Relaxed structures from a DFT study of an O vacancy near the interface of amorphous HfO2 on amorphous InGaZnO4

They can include metastable forms and reference structures, such as a clean host or a free molecule. Learned potentials proposed many of the starting structures, and made any amorphous part.

A periodic cell (Ga40Hf80In40O319Zn40, charge +1, net moment 1 μB), relaxed in HSE06:
519
Lattice="11 11 0 -11 11 0 0 0 26.3517" pbc="T T T"
O -4.94 8.414 0.11
O 6.043 8.415 0.104
O -3.125 12.055 0.056
O 7.891 12.062 0.058
In -9.273 9.324 0.24
In 1.721 9.325 0.239
O 4.368 5.728 0.425
O 4.375 16.731 0.429
O -5.806 11.092 0.467
O 5.194 11.084 0.475
Ga 0.873 4.333 0.715
O -7.565 8.283 0.678
O 3.431 8.283 0.661
Ga 0.898 15.348 0.725
In -1.451 2.147 0.883
O -0.598 5.61 0.89
In -1.467 13.143 0.862
O -0.584 16.611 0.857
Zn -5.748 13.026 0.986
Zn 5.233 13.022 1.002
O 0.194 7.976 1.121
O 0.189 18.998 1.142
Zn 6.919 7.411 1.528
O -3.321 9.781 1.514
O 7.662 9.786 1.519
Zn -4.015 7.474 1.572
O -3.806 5.406 1.679
O -3.833 16.369 1.665
In -6.131 9.56 1.797
In 4.847 9.56 1.81
In -1.285 20.606 1.827
In -1.288 9.524 1.86
O -10.228 10.305 1.885
O 0.746 10.297 1.858
In 1.891 12.036 1.918
In -9.091 12.059 1.871
O 0.774 2.84 1.988
O 1.848 5.363 1.982
O 0.847 13.886 2.026
O 1.842 16.417 1.991
Zn -3.713 11.588 2.068
Zn 7.273 11.59 2.06
Ga -2.001 16.478 2.116
Ga -1.994 5.501 2.222
In 3.625 6.609 2.179
O 3.663 13.133 2.212
O -7.338 13.176 2.184
In 3.649 17.599 2.196
O -2.257 18.403 2.193
O -2.22 7.435 2.319
O -4.392 13.406 2.382
O 6.62 13.404 2.383
Ga 0.644 6.758 2.455
Ga 0.663 17.813 2.487
O -1.759 3.652 2.627
O 9.283 11.851 2.641
O -1.732 14.681 2.602
O -1.747 11.919 2.668
O -5.633 7.74 2.766
O 5.348 7.736 2.779
O 3.211 10.432 2.826
O -7.75 10.488 2.792
Zn 2.953 3.791 2.9
Zn 2.923 14.755 2.899
Zn -4.827 15.194 2.921
Zn 6.185 15.202 2.883
O 1.977 7.82 3.108
O 1.995 18.865 3.152
O -5.124 10.829 3.39
O 5.86 10.825 3.4
O 4.5 4.906 3.482
O 4.497 15.86 3.452
O -0.534 5.915 3.632
Ga 1.64 9.609 3.569
Ga -9.271 9.669 3.556
O -0.553 16.983 3.639
Zn 4.245 11.917 3.713
Zn -6.704 11.97 3.673
In 0.103 3.838 3.783
Zn -2.816 13.458 3.825
Zn 8.149 13.453 3.841
In 0.098 14.88 3.791
O -0.714 9.293 3.922
O -0.819 20.261 3.94
O -9.774 11.597 4.115
O 1.22 11.602 4.1
In -2 18.581 4.317
O -3.325 5.964 4.534
In -1.883 7.589 4.517
O -3.367 16.993 4.55
O 1.986 3.983 4.59
In -0.809 11.365 4.589
In 10.193 11.359 4.583
O 1.979 15.037 4.592
In -5.177 7.149 4.716
In 5.735 7.176 4.754
Ga 6.848 10.363 4.846
Ga -4.156 10.356 4.851
O 3.718 17.821 4.899
O 3.641 6.829 4.972
O -3.72 8.624 4.995
O 7.269 8.62 5.012
O -4.199 14.27 5.021
O 6.789 14.255 5.049
O -0.788 2.623 5.187
O 8.183 11.65 5.233
O -0.817 13.655 5.17
O -2.822 11.637 5.25
O 2.048 9.426 5.429
O -8.842 9.495 5.417
O -7.224 12.745 5.365
O 3.745 12.697 5.401
In 3.643 15.825 5.53
In 3.606 4.829 5.559
Ga -3.737 4.798 5.899
Ga -3.765 15.806 5.902
Ga -7.978 8.003 6.048
In 2.016 11.611 6.086
In -8.935 11.702 6.074
Zn -5.531 13.147 6.057
Zn 5.441 13.141 6.064
Ga 2.982 8.023 6.15
O -5.359 5.604 6.3
O -5.042 11.064 6.318
O 5.983 11.072 6.324
O -5.383 16.608 6.308
O -1.087 7.492 6.461
O -0.044 10.746 6.497
O -0.05 21.728 6.5
O 4.744 8.469 6.716
O -6.291 8.454 6.751
Zn 0.367 8.795 6.768
Zn 0.624 19.97 6.819
Ga -0.375 3.049 6.934
Ga -0.386 14.035 6.923
Ga -3.262 11.947 7.092
Ga 7.737 11.957 7.086
O 1.689 18.39 7.177
O 0.065 4.756 7.429
O -2.67 4.881 7.402
O 1.803 7.437 7.407
O 0.023 15.768 7.402
O -2.725 15.856 7.423
Ga -6.144 10.135 7.47
Ga 4.87 10.141 7.468
O 3.27 15.562 7.55
O 0.999 1.917 7.587
O 3.273 4.507 7.577
Ga -1.243 6.086 7.588
O 0.994 12.933 7.578
Ga -1.31 17.063 7.609
Zn -5.451 6.951 7.726
Zn 5.552 6.965 7.73
O -7.88 10.736 7.707
O 3.127 10.701 7.696
O -4.527 13.215 7.709
O 6.478 13.228 7.707
O -1.804 2.155 7.765
O -1.811 13.152 7.764
Zn 1.731 5.616 8.105
O -2.549 10.575 8.084
O 8.464 10.565 8.055
Zn 1.695 16.605 8.072
In -0.615 11.375 8.437
In 10.38 11.392 8.445
O -3.83 7.28 8.7
O 7.197 7.291 8.68
O 0.578 9.532 8.837
O 0.621 20.534 8.85
In -3.211 3.456 8.931
In -3.216 14.425 8.949
O -5.266 10.403 9.031
O 5.747 10.415 9.028
Zn 2.012 13.262 9.149
Zn 2.011 2.296 9.163
Ga 4.179 15.548 9.247
Ga 4.194 4.54 9.264
O 4.508 6.441 9.259
O -0.766 6.661 9.33
In -3.46 9.189 9.276
In 7.54 9.205 9.279
Ga -8.608 10.044 9.29
Ga 2.358 9.996 9.253
O 4.486 17.445 9.259
O -0.753 17.671 9.322
Zn 5.49 12.396 9.444
Zn -5.516 12.376 9.452
O 3.918 13.698 9.522
O -7.077 13.69 9.552
O -7.383 8.912 10.022
O 3.62 8.91 10.01
O -4.907 15.479 10.008
O 6.09 15.487 9.987
O 2.393 5.406 10.111
Ga -0.117 8.322 10.067
O 2.358 16.415 10.078
Ga -0.108 19.335 10.086
O -8.873 11.504 10.291
O 2.13 11.475 10.262
O -3.847 12.948 10.306
O 7.164 12.962 10.291
O -0.921 11.909 10.393
O 10.081 11.896 10.399
In 6.317 6.598 10.548
Ga 3.147 7.142 10.547
O -2.008 3.961 10.612
In -4.692 6.597 10.554
O -1.74 9.01 10.601
O -1.995 14.961 10.604
Ga 3.141 18.136 10.556
O -1.735 20.015 10.594
Ga -1.4 5.689 10.786
Ga -1.393 16.689 10.787
O 1.331 2.781 10.938
O 1.344 13.762 10.93
O 1.378 7.902 11.067
O -4.535 8.772 11.087
O 6.462 8.774 11.076
Ga -6.095 9.833 11.127
Ga 4.896 9.842 11.109
O 1.38 18.9 11.077
O -6 11.661 11.291
O 5.003 11.672 11.277
In -2.672 11.678 11.385
In 8.32 11.695 11.387
Ga 1.686 4.427 11.637
O -2.847 6.434 11.615
Zn -10.368 11.627 11.574
Zn 0.634 11.616 11.553
In -7.632 12.864 11.573
In 3.361 12.858 11.555
Ga 1.682 15.417 11.615
O -2.839 17.443 11.604
Zn -4.245 14.355 11.713
Zn 6.77 14.372 11.698
O -0.021 5.223 11.905
O -6.477 6.734 11.865
O 4.534 6.737 11.867
O -0.015 16.219 11.9
O 3.47 14.938 12.119
O 3.468 3.928 12.158
In -1.14 3.259 12.482
In -2.424 8.451 12.544
In -1.149 14.249 12.479
In -2.419 19.455 12.544
O 0.281 9.956 12.562
O 0.272 20.95 12.56
O -6.765 9.418 12.808
O 4.238 9.428 12.795
Ga 4.448 5.235 12.892
O -3.071 13.179 12.899
O 7.928 13.186 12.899
Ga 4.442 16.23 12.89
Ga 1.041 8.33 12.954
O -2.939 10.508 13.014
O 8.063 10.511 13.008
Ga 1.039 19.33 12.968
O 6.164 15.536 13.147
O -0.234 1.574 13.19
O -0.228 12.573 13.184
O -4.831 15.537 13.153
O -8.378 12.03 13.314
O 2.633 12.037 13.31
O 1.998 6.706 13.443
O -0.623 7.496 13.355
O 1.998 17.708 13.449
O -0.624 18.488 13.352
Zn -5.466 8.29 13.533
Zn 5.528 8.285 13.513
O 1.143 3.924 13.591
O 1.155 14.924 13.583
Zn -3.26 5.802 13.719
Zn -3.256 16.804 13.723
O -3.77 7.642 13.84
O 7.228 7.642 13.829
O -1.621 4.622 13.993
Zn -0.708 10.731 13.962
Zn 10.285 10.73 13.962
O -1.619 15.62 13.987
Hf 0.214 5.742 14.13
Zn 3.257 10.341 14.143
Hf 0.221 16.733 14.128
Zn -7.744 10.341 14.151
Hf 1.424 2.134 14.472
Hf 1.427 13.133 14.464
Hf -3.578 11.977 14.635
Hf 7.419 11.98 14.633
O 4.25 5.53 14.717
O 1.842 8.867 14.734
O 4.247 16.527 14.713
O 1.839 19.866 14.74
O -5.346 13.269 15.084
O 5.653 13.269 15.083
Hf 2.981 7.156 15.263
O -6.288 8.216 15.348
O 4.714 8.218 15.337
Hf 2.98 18.153 15.268
O -2.031 10.899 15.382
O 8.963 10.897 15.382
Hf -5.342 15.248 15.408
Hf 5.657 15.247 15.407
O -10.337 11.323 15.51
O 0.667 11.325 15.51
O -3.664 5.196 15.67
O -4.911 10.838 15.728
O 6.089 10.839 15.726
O -2.563 13.365 15.721
O 8.435 13.365 15.721
O -3.661 16.198 15.67
O 1.638 5.686 15.817
O -8.128 13.628 15.846
O 2.874 13.626 15.844
O 1.641 16.678 15.821
O 0.095 2.795 15.939
O -0.806 6.02 15.915
O 0.097 13.799 15.933
O -0.802 17.017 15.91
O -7.66 10.753 16.056
O 3.34 10.751 16.051
Hf -1.821 4.279 16.197
Hf -1.82 15.279 16.197
Hf -6.476 12.269 16.531
Hf 4.521 12.267 16.529
Hf -1.002 1.163 16.573
Hf -0.997 12.166 16.574
Hf -9.69 9.744 16.719
Hf 1.313 9.745 16.715
Hf -5.154 9.046 16.794
Hf 5.845 9.044 16.786
O -3.484 8.046 16.944
O 7.516 8.045 16.943
O 2.403 7.869 17.133
O -0.192 8.266 17.134
O 2.399 18.866 17.137
O -0.194 19.263 17.135
O -5.613 15.293 17.343
O 5.383 15.294 17.341
Hf 0.595 6.415 17.441
Hf 0.594 17.413 17.442
Hf 1.761 3.352 17.485
Hf 1.761 14.354 17.48
O -0.119 4.343 17.653
O -0.121 15.343 17.654
O -0.516 10.61 17.811
O 10.484 10.608 17.811
O -5.901 7.419 17.929
O 5.099 7.418 17.922
O -2.694 4.624 17.963
O -5.149 12.476 18.045
O 5.848 12.475 18.043
O -2.691 15.626 17.964
Hf -1.954 8.757 18.14
Hf -1.955 19.756 18.142
Hf -4.253 6.115 18.167
Hf -4.251 17.116 18.166
O -1.665 1.976 18.301
O -1.665 12.977 18.303
O -7.527 13.284 18.259
O 3.47 13.286 18.258
O -8.743 10.265 18.356
O 2.259 10.268 18.352
O 2.101 5.151 18.546
O -5.901 9.932 18.524
O 5.101 9.93 18.52
O 2.099 16.151 18.548
O -3.041 10.401 18.558
O 7.96 10.402 18.557
O 1.036 1.985 18.666
O 1.033 12.987 18.661
Hf -7.456 8.507 19.019
Hf 3.545 8.507 19.015
O -2.87 7.189 19.21
Hf -5.781 14.217 19.154
Hf 5.215 14.215 19.152
O -2.87 18.191 19.212
Hf -1.172 3.769 19.302
O -0.41 6.14 19.322
Hf -1.17 14.768 19.304
O -0.41 17.14 19.323
Hf -1.322 11.408 19.644
Hf 9.677 11.406 19.644
O -5.159 5.291 19.708
O 1.671 7.774 19.688
Hf -4.685 11.257 19.747
Hf 6.313 11.256 19.745
Hf -8.439 11.844 19.683
Hf 2.557 11.846 19.683
O -5.158 16.295 19.708
O 1.67 18.775 19.693
O -1.012 8.987 19.966
O -1.012 19.988 19.968
O -4.163 13.509 20.175
O 6.835 13.503 20.172
Hf 1.378 5.77 20.366
O -6.442 12.276 20.372
O 4.554 12.275 20.371
Hf 1.378 16.771 20.369
O -2.36 4.768 20.543
O -2.358 15.77 20.544
O -8.004 9.924 20.618
O 2.995 9.925 20.614
O -10.472 11.177 20.616
O 0.53 11.177 20.614
O 0.421 4.035 20.72
O -6.739 7.6 20.667
O 4.263 7.601 20.662
O 0.42 15.037 20.725
O -1.292 2.19 20.75
O -1.289 13.19 20.755
O -6.826 14.831 20.793
O 4.173 14.829 20.794
Hf -1.741 6.676 20.915
O -2.891 11.169 20.919
O 8.109 11.166 20.919
Hf -1.741 17.676 20.918
Hf 0.804 9.128 21.032
Hf 0.803 20.127 21.036
O -5.009 9.923 21.443
O 5.991 9.923 21.444
O -8.723 13.001 21.385
O 2.274 13.003 21.386
Hf 4.672 5.723 21.59
Hf 4.67 16.72 21.594
Hf -3.484 3.552 21.736
O 0.164 7.03 21.743
Hf -3.48 14.558 21.741
O 0.163 18.031 21.745
Hf 0.386 2.236 21.862
O -3.08 7.827 21.865
Hf 0.386 13.239 21.872
O -3.078 18.826 21.871
O 2.546 5.93 21.977
O 2.544 16.928 21.982
Hf -6.812 9.222 22.25
Hf 4.187 9.226 22.248
O -4.49 5.217 22.288
Hf -6.874 13.331 22.316
Hf 4.125 13.331 22.319
O -4.49 16.22 22.289
Hf -3.097 9.776 22.385
Hf 7.902 9.777 22.388
O 2.081 8.686 22.599
O -0.925 9.558 22.572
O 2.081 19.688 22.605
O -0.925 20.555 22.576
O -6.963 11.224 22.842
O 4.036 11.226 22.844
O -2.048 5.642 22.861
O -4.838 13.427 22.885
O 6.16 13.427 22.886
O -2.048 16.635 22.869
O -5.908 7.39 23.094
O 5.089 7.393 23.093
O -2.293 2.901 23.238
O 4.147 4.284 23.207
O -2.292 13.908 23.247
O 4.149 15.285 23.21
Hf 1.535 6.961 23.436
Hf 1.537 17.961 23.441
O 0.604 0.82 23.453
O 0.398 3.389 23.52
O 0.609 11.822 23.458
O 0.398 14.392 23.532
Hf -3.751 6.73 23.56
Hf -3.746 17.729 23.566
O -2.484 11.121 24.011
O 8.512 11.123 24.011
O -3.742 8.768 24.11
O 7.263 8.768 24.119
Hf -1.309 4.418 24.331
O -7.743 13.114 24.299
O 3.259 13.113 24.3
Hf -1.299 15.422 24.346
Hf -0.596 10.416 24.366
Hf 10.399 10.42 24.367
O -7.034 9.268 24.508
O 3.963 9.269 24.5
O 0.099 6.022 24.586
O -4.876 11.309 24.569
O 6.12 11.314 24.58
Hf -3.675 12.98 24.557
Hf 7.322 12.988 24.564
O 0.094 17.036 24.589
O 2.955 6.336 24.69
O 2.958 17.346 24.696
O -5.106 5.849 24.89
O 0.623 8.634 24.892
Hf -6.871 11.238 24.863
Hf 4.124 11.239 24.867
O -5.106 16.852 24.889
O 0.619 19.641 24.903
Hf 1.198 2.068 24.99
Hf 1.206 13.066 25.005
Hf 3.985 4.36 25.165
Hf 4.004 15.36 25.172
O -2.502 6.355 25.258
Hf -6.42 7.424 25.314
Hf 4.574 7.425 25.301
O -2.5 17.358 25.264
O -2.763 3.603 25.582
O -2.746 14.587 25.605
O -5.44 14.087 25.733
Hf -0.837 7.274 25.85
Hf -3.715 10.024 25.779
Hf 7.275 10.029 25.787
O 5.56 14.084 25.751
O -0.193 0.804 25.929
O -0.265 3.34 25.929
O -1.69 9.245 25.881
O -0.206 11.809 25.922
Hf -0.842 18.286 25.864
O -1.689 20.265 25.896
O 2.25 3.691 25.999
O -0.244 14.339 25.951
O 2.266 14.7 26.004
O -8.617 11.375 26.119
O 2.379 11.38 26.123
Zn -4.15 4.807 26.228
Zn -4.182 15.766 26.216
